Relaxed surfaces of I2Zn5O12 (R3)

Miller indices refer to the conventional cell with roughly a = 5.2 Å, c = 27.1 Å. A slab's termination, or an adsorbate's site, needn't be the most stable one. Unless it was free, the lattice is the bulk crystal's, which may come from another functional.

A (0001) slab (4 I, 24 O and 10 Zn atoms), relaxed in r2SCAN with the first 19 atoms held:
38
Lattice="5.1315 0 0 -2.5658 4.444 0 0 0 31.2776" pbc="T T F"
Zn 0 0 11.374
Zn 0 2.963 12.255
O 1.692 0.208 12.611
O 4.105 1.361 12.611
O 1.9 2.874 12.611
I 2.566 1.481 13.692
O 3.255 0.061 14.738
O 0.991 1.595 14.738
O 3.451 2.788 14.738
Zn 0 0 15.246
Zn 0 2.963 16.031
O 1.666 0.129 17.066
O 4.187 1.378 17.066
O 1.844 2.937 17.066
I 2.566 1.481 18.023
Zn 0 0 18.502
O 3.274 0.168 19.209
O 1.074 1.525 19.209
O 3.349 2.751 19.209
Zn 0 0 7.934
O -0.896 1.672 7.983
O 1.566 2.832 7.983
O -0.67 4.385 7.983
I 0 2.963 9.044
Zn 2.566 1.481 9.381
O 0.71 1.589 10.161
O -1.545 3.035 10.161
O 0.835 4.264 10.161
Zn 0 2.963 20.21
O -0.701 1.42 21.572
O 1.686 3.127 21.572
O -0.985 4.341 21.572
Zn 2.566 1.481 22.368
I 0 0 22.59
Zn 0 2.963 23.541
O 3.593 0.13 23.677
O 0.882 1.267 23.677
O 3.222 3.047 23.677

A (10-14) slab (6 I, 36 O and 15 Zn atoms), relaxed in r2SCAN with the first 21 atoms held:
57
Lattice="5.1315 0 0 0 10.6847 0 0 0 26.296" pbc="T T F"
Zn 2.566 9.748 11.071
Zn 0 1.352 11.325
O 3.557 5.731 11.831
O 4.232 8.481 11.76
O 4.466 3.252 11.946
O 3.349 0.59 12.087
Zn 2.566 2.907 12.07
I 0 4.924 12.505
Zn 2.566 7.039 12.876
O 1.074 1.27 13.108
O 0.689 6.582 13.108
O 1.844 9.389 13.122
O 1.539 4.091 13.205
Zn 0 8.513 13.674
I 2.566 0.308 13.802
O 3.274 2.023 14.237
O 4.258 4.73 14.164
O 4.187 10.253 14.418
O 3.451 7.534 14.536
Zn 0 1.528 14.769
Zn 2.566 3.817 15.023
O 3.361 2.935 7.101
Zn 4.989 2.097 7.632
O 1.551 1.238 7.921
O 0.952 3.739 8.099
O 0.686 8.694 8.296
Zn 1.88 10.154 8.498
I 2.478 2.786 8.737
Zn 5.029 4.962 9.205
O 3.939 1.775 9.332
O 3.171 4.446 9.305
O 4.285 6.89 9.389
O 3.524 9.502 9.38
I 5.042 8.52 9.981
Zn 2.537 6.155 10.185
O 1.639 2.416 10.377
O 0.73 10.27 10.393
O 1.54 7.797 10.642
O 0.888 5.092 10.844
O 1.674 0.223 15.393
O 0.998 8.232 15.481
O 1.825 5.656 15.688
O 0.949 2.94 15.836
Zn 5.075 5.181 15.977
I 2.494 7.366 16.2
O 4.536 1.058 16.777
O 3.925 3.711 16.912
O 4.004 6.534 16.932
O 3.366 9.01 16.896
Zn 2.777 0.225 17.013
Zn 5.082 8.225 17.226
I 0.209 2.55 17.579
O 1.554 7.359 17.806
O 1.703 1.507 18.095
O 1.105 4.045 18.252
Zn 2.788 3.29 18.59
O 4.354 2.364 19.134

A (1 1 -2 12) slab (14 I, 84 O and 35 Zn atoms), relaxed in r2SCAN with the first 48 atoms held:
133
Lattice="8.8881 0 0 2.9627 13.5787 0 0 0 26.0697" pbc="T T F"
O 5.986 7.921 11.344
Zn 10.369 8.775 11.277
O 3.13 1.134 11.376
O 5.714 1.077 11.425
O 3.076 7.692 11.542
O 8.714 7.772 11.473
O 8.932 0.857 11.616
Zn 1.481 2.361 11.711
I 2.963 12.532 11.696
I 2.963 5.818 11.783
Zn 4.444 9.289 11.87
O 2.843 3.947 11.973
O 2.86 10.68 12.034
O 6.134 3.831 12.073
O 6.054 10.646 12.063
Zn 5.925 12.846 12.058
O 8.8 3.674 12.21
O 8.862 10.511 12.18
Zn 4.444 2.938 12.376
O 1.542 5.982 13.024
Zn 5.925 6.836 12.957
O 4.233 12.716 13.105
O 10.537 12.773 13.056
O 4.27 5.833 13.153
O 7.52 5.753 13.222
O 7.45 12.497 13.296
Zn 5.925 0.422 13.391
I 7.407 10.593 13.376
I 7.407 3.879 13.463
Zn 8.888 7.349 13.55
O 7.287 2.007 13.653
O 7.304 8.741 13.714
O 10.498 8.707 13.743
Zn 10.369 10.907 13.738
O 1.69 1.892 13.753
O 4.356 1.734 13.89
O 4.418 8.572 13.86
Zn 8.888 0.998 14.056
Zn 1.481 4.896 14.637
O 5.986 4.042 14.704
O 6.093 10.834 14.736
O 8.714 3.894 14.833
O 8.677 10.777 14.785
O 3.076 3.814 14.902
O 3.006 10.557 14.976
I 2.963 1.939 15.143
I 2.963 8.654 15.056
Zn 4.444 12.061 15.071
O 1.702 2.81 7.063
O 4.33 4.152 7.398
O 11.355 11.328 7.525
I 9.021 3.025 8.049
O 2.944 7.307 7.998
O 5.181 4.895 8.054
O 4.944 11.424 8.123
O 9.129 4.886 8.175
Zn 10.21 12.767 8.237
I 3.501 10.02 8.331
Zn 3.066 2.887 8.401
Zn 9.11 9.623 8.405
O 8.786 11.459 8.421
O 8.654 0.661 8.468
Zn 1.417 6.411 8.49
Zn 4.385 13.285 8.602
O 3.164 0.793 8.659
O 6.136 7.653 8.701
O 8.792 7.711 8.766
O 5.908 0.702 8.886
Zn 4.456 6.753 8.86
O 10.824 9.604 9.459
O 1.26 2.877 9.588
O 7.581 3.204 9.627
Zn 6.108 10.902 9.596
O 4.453 2.759 9.816
O 7.538 9.61 9.861
O 4.49 9.717 9.919
I 4.46 0.868 10.009
Zn 5.94 4.27 10.004
I 7.362 7.717 10.069
Zn 7.522 1.322 10.178
O 7.312 5.86 10.261
O 1.666 5.723 10.428
Zn 8.829 11.432 10.39
O 10.525 12.501 10.409
O 7.185 12.582 10.387
Zn 8.866 4.697 10.512
O 4.339 5.599 10.505
O 4.377 12.449 10.525
Zn 4.479 5.402 15.239
Zn 5.97 8.9 15.346
O 2.908 0.068 15.414
O 8.903 6.622 15.534
O 2.879 6.82 15.517
O 6.169 0.113 15.592
Zn 6.026 2.306 15.625
O 6.094 6.72 15.584
O 11.808 13.426 15.658
O 1.565 2.114 16.374
O 4.262 8.934 16.449
Zn 7.463 13.029 16.432
O 4.28 2.061 16.499
O 10.565 8.952 16.46
Zn 8.84 9.991 16.622
O 7.404 8.62 16.7
O 7.566 1.984 16.784
Zn 8.934 3.476 16.793
I 7.558 6.738 16.858
I 7.523 0.051 17.04
O 7.486 4.815 17.144
O 10.327 11.756 17.18
O 4.136 4.964 17.288
Zn 2.948 10.512 17.302
Zn 1.712 6.967 17.367
O 7.387 11.273 17.413
O 4.596 11.641 17.402
O 1.547 4.684 17.522
Zn 1.652 0.83 17.868
O 8.835 6.945 18.143
O 6.067 0.24 18.18
Zn 5.92 4.676 18.222
O 6.2 6.692 18.24
Zn 4.783 7.994 18.213
O 6.28 13.515 18.245
O 8.8 0.209 18.355
Zn 4.564 1.495 18.515
I 3.021 4.23 18.642
I 5.98 11.411 18.62
O 2.996 7.59 18.701
O 2.466 2.486 18.893
O 5.591 9.642 18.926
O 4.849 3.36 19.111
O 2.41 9.302 19.064
O 10.039 9.406 19.067

A (1 0 -1 10) slab (10 I, 60 O and 25 Zn atoms), relaxed in r2SCAN with the first 37 atoms held:
95
Lattice="5.1315 0 0 0 17.2769 0 0 0 26.7604" pbc="T T F"
I 0 0.19 11.242
O 4.41 15.727 11.314
O 1.539 7.164 11.371
Zn 2.566 1.707 11.594
O 0.991 11.869 11.714
O 3.349 3.522 11.859
O 4.258 8.153 11.964
Zn 0 13.498 12.098
O 1.621 17.063 12.116
Zn 2.566 15.172 12.188
O 1.074 4.574 12.49
O 3.255 13.184 12.503
I 2.566 11.428 12.669
O 4.232 0.857 12.759
O 1.9 9.677 12.879
Zn 2.566 7.695 13.131
Zn 0 9.418 13.139
O 3.274 5.737 13.189
O 0.886 14.656 13.387
I 2.566 4.001 13.529
O 1.844 2.26 13.601
O 4.105 10.975 13.658
Zn 0 5.518 13.881
O 3.557 15.679 14.001
O 0.784 7.333 14.146
O 1.692 11.963 14.251
Zn 2.566 0.032 14.386
O 4.187 3.596 14.403
Zn 0 1.706 14.475
O 3.64 8.384 14.777
O 0.689 16.994 14.79
O 1.666 4.668 15.046
I 0 15.239 14.956
O 4.466 13.488 15.166
Zn 0 11.505 15.418
Zn 2.566 13.229 15.426
O 0.708 9.548 15.476
O 0.962 4.199 7.088
O 4.138 0.112 7.482
O 3.29 5.259 7.472
O 0.914 14.244 7.827
Zn 5.08 5.559 8.031
O 1.845 1.951 8.091
I 2.434 3.745 8.094
Zn 4.952 15.771 8.15
Zn 5.032 1.535 8.313
O 3.104 15.26 8.652
Zn 2.623 17.249 8.695
O 0.828 7.057 8.778
O 4.086 3.208 8.895
O 1.454 11.969 8.956
I 2.183 13.664 9.044
O 3.85 12.93 9.325
O 3.575 8.063 9.397
O 0.809 17.036 9.518
O 1.679 4.353 9.666
Zn 5.041 11.372 9.978
O 0.639 9.381 10.125
O 3.65 0.803 10.237
I 5.096 7.601 10.312
Zn 2.518 9.266 10.388
O 4.445 5.783 10.484
O 1.513 14.293 10.628
O 0.734 1.941 10.91
Zn 5.122 3.781 10.93
Zn 2.57 5.574 10.961
O 3.424 10.82 11.091
O 3.614 1.1 15.622
I 5.125 7.802 15.816
O 1.585 14.839 15.869
O 4.389 6.085 15.959
Zn 2.557 9.267 16.357
O 4.289 15.767 16.573
O 1.35 2.243 16.676
Zn 2.573 5.626 16.699
O 1.574 7.441 16.687
O 3.576 11.069 16.659
O 1.311 12.374 16.949
I 2.993 1.619 17.27
O 3.669 3.352 17.292
O 4.246 8.397 17.362
Zn 0.364 3.806 17.484
Zn 2.565 15.212 17.639
O 2.145 0.024 17.74
O 3.501 13.416 18.028
O 1.565 4.965 18.106
Zn 0.211 16.732 18.053
O 1.786 9.997 18.164
I 2.592 11.722 18.224
O 4.422 1.109 18.336
Zn 5.033 9.896 18.307
Zn 0.228 13.489 18.607
O 1.003 15.197 18.771
O 3.97 11.117 19.29
O 1.503 12.308 19.553
